Relaxed structures from a DFT study of the ligand transfer F* + Al(CH3)3 → CH3* + AlF(CH3)2, which hands CH3 to a top Al atom (originally bonded to 2 O and 2 F) on fluorinated α-Al2O3(0001), with 10.2 F per nm²

They can include metastable forms and reference structures, such as a clean host or a free molecule. Learned potentials proposed many of the starting structures, and made any amorphous part.

A slab (57 Al, 3 C, 28 F, 9 H and 70 O atoms), relaxed in r2SCAN+rVV10 with the first 42 atoms held:
167
Lattice="12.5758 0 0 -6.2879 10.891 0 0 0 27.5" pbc="T T F"
F 8.126 1.446 6.001
F 3.639 3.002 6.001
F -0.848 4.56 6
F 7.23 6.113 6.001
F 2.74 7.672 6
F -1.755 9.225 6
F 6.331 10.783 6
Al 0.031 0.167 7.603
Al 8.114 1.724 7.604
Al 3.624 3.28 7.603
Al -0.867 4.836 7.604
Al 7.217 6.391 7.604
Al 2.726 7.947 7.604
Al -1.766 9.503 7.603
F 8.436 0.029 8.319
F 3.944 1.584 8.319
F -0.547 3.14 8.318
F 7.538 4.697 8.318
F 3.046 6.253 8.318
F -1.445 7.808 8.318
F 6.639 9.364 8.318
O 11.106 0.622 8.385
O 1.325 1.072 8.357
O 6.614 2.178 8.385
O 9.409 2.628 8.357
O 2.123 3.734 8.385
O 4.918 4.184 8.357
O -2.368 5.29 8.385
O 0.427 5.74 8.357
O 5.716 6.846 8.385
O -4.065 7.295 8.357
O 1.225 8.402 8.385
O 4.02 8.852 8.357
O -3.267 9.957 8.384
O -0.472 10.407 8.357
Al 5.508 1.033 9.221
Al 1.017 2.589 9.221
Al 9.102 4.145 9.221
Al 4.61 5.701 9.221
Al 0.118 7.257 9.221
Al -4.372 8.813 9.221
Al 3.712 10.369 9.221
Al 2.665 0.472 9.544
Al 10.744 2.024 9.545
Al 6.255 3.58 9.545
Al 1.766 5.136 9.539
Al -2.729 6.692 9.542
Al 5.36 8.25 9.539
Al 0.866 9.808 9.542
O 4.29 0.106 10.469
O 6.815 0.52 10.491
O 9.607 0.898 10.474
O -0.201 1.663 10.471
O 2.321 2.084 10.486
O 5.12 2.453 10.464
O 7.882 3.222 10.47
O 10.406 3.634 10.485
O 0.627 4.012 10.466
O 3.385 4.786 10.454
O 5.919 5.201 10.478
O 8.713 5.567 10.47
O -1.101 6.331 10.468
O 1.42 6.751 10.49
O 4.222 7.129 10.465
O 6.986 7.891 10.468
O -3.066 8.305 10.49
O -0.27 8.677 10.468
O 2.491 9.444 10.471
O 5.018 9.862 10.489
O -4.76 10.235 10.469
Al 0.018 0.01 11.297
Al 8.091 1.568 11.315
Al 3.613 3.131 11.298
Al -0.886 4.67 11.285
Al 7.2 6.23 11.294
Al 2.711 7.79 11.287
Al -1.778 9.346 11.291
Al 5.375 1.033 11.836
Al 0.895 2.577 11.822
Al 8.952 4.134 11.828
Al 4.482 5.706 11.809
Al -0.012 7.251 11.813
Al -4.505 8.813 11.818
Al 3.578 10.371 11.819
O 11.153 0.511 12.634
O 3.858 1.691 12.635
O 6.675 2.059 12.624
O -0.626 3.243 12.648
O 2.173 3.62 12.628
O 4.687 4.072 12.602
O -2.323 5.175 12.626
O 2.965 6.37 12.64
O 5.765 6.75 12.624
O 8.289 7.155 12.648
O 1.267 8.29 12.639
O -3.219 9.848 12.639
O 8.36 0.135 12.67
O 1.108 0.925 12.66
O 9.186 2.482 12.655
O 7.445 4.805 12.66
O 0.204 5.597 12.657
O -1.521 7.908 12.657
O 3.796 8.715 12.652
O 6.562 9.475 12.656
O -0.694 10.253 12.659
Al 2.765 0.58 13.608
Al 10.801 2.117 13.574
Al 6.279 3.669 13.62
Al 1.849 5.219 13.556
Al -2.672 6.782 13.562
Al 5.426 8.351 13.581
Al 0.938 9.912 13.578
Al 12.469 0.011 13.888
Al 7.916 1.555 13.929
Al 3.513 3.112 13.9
Al -1.016 4.648 13.871
Al 7.066 6.23 13.884
Al 2.595 7.78 13.874
Al -1.92 9.345 13.88
F 5.08 2.709 14.63
O 2.375 1.981 14.738
O 10.459 3.523 14.734
O 3.165 4.641 14.749
O 5.968 5.125 14.749
O 1.497 6.626 14.737
O -3.003 8.182 14.738
O 5.066 9.76 14.741
O 6.851 0.382 14.78
F 9.526 1.004 14.824
O -0.424 1.52 14.768
O 7.674 3.087 14.773
F 0.549 4.128 14.801
F 8.644 5.687 14.796
O -1.338 6.153 14.771
F 4.15 7.239 14.793
O 6.773 7.754 14.763
F -0.347 8.722 14.825
O 2.265 9.273 14.777
F -4.843 10.344 14.83
O -2.205 10.831 14.801
Al -0.023 7.049 15.41
Al 0.875 2.434 15.503
Al 8.96 3.992 15.506
Al 4.458 5.526 15.519
Al -4.506 8.655 15.497
Al 3.556 10.207 15.497
Al 5.417 0.505 15.882
F 5.205 1.825 16.868
F 0.833 2.733 17.108
F 9.004 4.304 17.109
F 4.371 5.862 17.115
F -0.013 7.189 17.105
F -4.418 8.893 17.115
H -1.456 9.308 17.102
H 0.393 9.69 17.099
F 3.463 10.412 17.119
C -0.63 9.981 17.338
H -0.757 10.584 18.236
H -2.744 7.634 18.707
Al -0.257 8.274 18.655
H 2.268 8.748 18.733
C -1.915 7.645 19.42
C 1.505 8.403 19.436
H -1.811 6.629 19.811
H 1.835 7.436 19.825
H -2.234 8.273 20.257
H 1.518 9.1 20.278

A slab (56 Al, 1 C, 27 F, 3 H and 70 O atoms), relaxed in r2SCAN+rVV10 with the first 42 atoms held:
157
Lattice="12.5758 0 0 -6.2879 10.891 0 0 0 27.5" pbc="T T F"
F 8.126 1.446 6.001
F 3.639 3.002 6.001
F -0.848 4.56 6
F 7.23 6.113 6.001
F 2.74 7.672 6
F -1.755 9.225 6
F 6.331 10.783 6
Al 0.031 0.167 7.603
Al 8.114 1.724 7.604
Al 3.624 3.28 7.603
Al -0.867 4.836 7.604
Al 7.217 6.391 7.604
Al 2.726 7.947 7.604
Al -1.766 9.503 7.603
F 8.436 0.029 8.319
F 3.944 1.584 8.319
F -0.547 3.14 8.318
F 7.538 4.697 8.318
F 3.046 6.253 8.318
F -1.445 7.808 8.318
F 6.639 9.364 8.318
O 11.106 0.622 8.385
O 1.325 1.072 8.357
O 6.614 2.178 8.385
O 9.409 2.628 8.357
O 2.123 3.734 8.385
O 4.918 4.184 8.357
O -2.368 5.29 8.385
O 0.427 5.74 8.357
O 5.716 6.846 8.385
O -4.065 7.295 8.357
O 1.225 8.402 8.385
O 4.02 8.852 8.357
O -3.267 9.957 8.384
O -0.472 10.407 8.357
Al 5.508 1.033 9.221
Al 1.017 2.589 9.221
Al 9.102 4.145 9.221
Al 4.61 5.701 9.221
Al 0.118 7.257 9.221
Al -4.372 8.813 9.221
Al 3.712 10.369 9.221
Al 2.663 0.47 9.542
Al 10.747 2.025 9.543
Al 6.256 3.581 9.543
Al 1.764 5.137 9.543
Al -2.727 6.693 9.542
Al 5.357 8.249 9.543
Al 0.866 9.805 9.543
O 4.288 0.11 10.466
O 6.814 0.525 10.486
O 9.61 0.9 10.467
O -0.202 1.666 10.469
O 2.321 2.082 10.487
O 5.118 2.456 10.465
O 7.882 3.222 10.467
O 10.406 3.637 10.488
O 0.627 4.012 10.467
O 3.39 4.779 10.467
O 5.915 5.194 10.487
O 8.712 5.567 10.467
O -1.101 6.333 10.468
O 1.423 6.749 10.489
O 4.22 7.124 10.468
O 6.984 7.889 10.469
O -3.068 8.305 10.487
O -0.271 8.678 10.466
O 2.493 9.445 10.468
O 5.017 9.861 10.489
O -4.763 10.235 10.467
Al 0.015 0.01 11.296
Al 8.098 1.566 11.296
Al 3.608 3.122 11.295
Al -0.884 4.677 11.295
Al 7.201 6.233 11.295
Al 2.709 7.79 11.296
Al -1.781 9.346 11.294
Al 5.375 1.03 11.822
Al 0.886 2.585 11.821
Al 8.966 4.141 11.821
Al 4.477 5.699 11.82
Al -0.013 7.254 11.82
Al -4.505 8.81 11.82
Al 3.579 10.366 11.821
O 11.154 0.514 12.63
O 3.863 1.698 12.644
O 6.663 2.072 12.623
O 9.186 2.486 12.65
O 2.169 3.627 12.629
O 4.694 4.045 12.645
O -2.322 5.182 12.63
O 5.762 6.74 12.63
O 8.288 7.152 12.649
O 1.272 8.294 12.63
O -3.22 9.849 12.626
O -0.695 10.262 12.643
O 8.357 0.139 12.65
O 1.103 0.929 12.652
O -0.627 3.251 12.653
O 7.455 4.805 12.654
O 0.203 5.597 12.651
O 2.967 6.364 12.653
O -1.524 7.918 12.65
O 3.798 8.709 12.652
O 6.56 9.475 12.654
Al 2.737 0.571 13.581
Al 10.809 2.125 13.579
Al 6.313 3.676 13.586
Al 1.831 5.237 13.578
Al -2.66 6.795 13.576
Al 5.424 8.351 13.58
Al 0.928 9.909 13.581
Al 12.461 0.007 13.891
Al 7.957 1.559 13.891
Al 3.483 3.116 13.889
Al -1.016 4.673 13.889
Al 7.068 6.228 13.888
Al 2.576 7.786 13.891
Al -1.913 9.347 13.888
O 6.852 0.419 14.729
O 2.369 1.978 14.732
O 10.453 3.533 14.737
O 5.96 5.091 14.735
O 1.468 6.644 14.736
O -3.02 8.2 14.731
O 5.062 9.757 14.738
F 9.534 1.016 14.797
O -0.424 1.522 14.764
F 5.048 2.583 14.781
O 7.66 3.076 14.763
F 0.548 4.125 14.809
O 3.167 4.633 14.761
F 8.634 5.679 14.807
O -1.323 6.188 14.762
F 4.141 7.235 14.814
O 6.763 7.744 14.763
F -0.348 8.791 14.802
O 2.271 9.3 14.765
F -4.842 10.346 14.814
O -2.217 10.861 14.755
Al 0.87 2.432 15.51
Al 8.95 3.985 15.512
Al 4.459 5.539 15.513
Al -0.033 7.1 15.512
Al -4.519 8.651 15.513
Al 3.56 10.216 15.511
Al 5.362 0.854 15.591
F 0.881 2.688 17.119
F 8.916 4.242 17.121
F 4.45 5.772 17.126
F -0.058 7.382 17.117
F -4.519 8.902 17.123
F 3.526 10.517 17.112
C 5.329 1.154 17.478
H 4.406 1.651 17.793
H 6.165 1.774 17.811
H 5.386 0.214 18.034

A molecule (1 Al, 2 C, 1 F and 6 H atoms), relaxed in r2SCAN+rVV10:
10
pbc="F F F"
F 0.431 1.365 -1.766
Al 0.116 0.357 -0.489
C 1.647 -0.53 0.301
H 1.372 -1.381 0.926
H 2.347 -0.879 -0.462
H 2.207 0.166 0.934
C -1.738 0.232 0.059
H -1.915 -0.548 0.801
H -2.076 1.178 0.492
H -2.391 0.039 -0.796
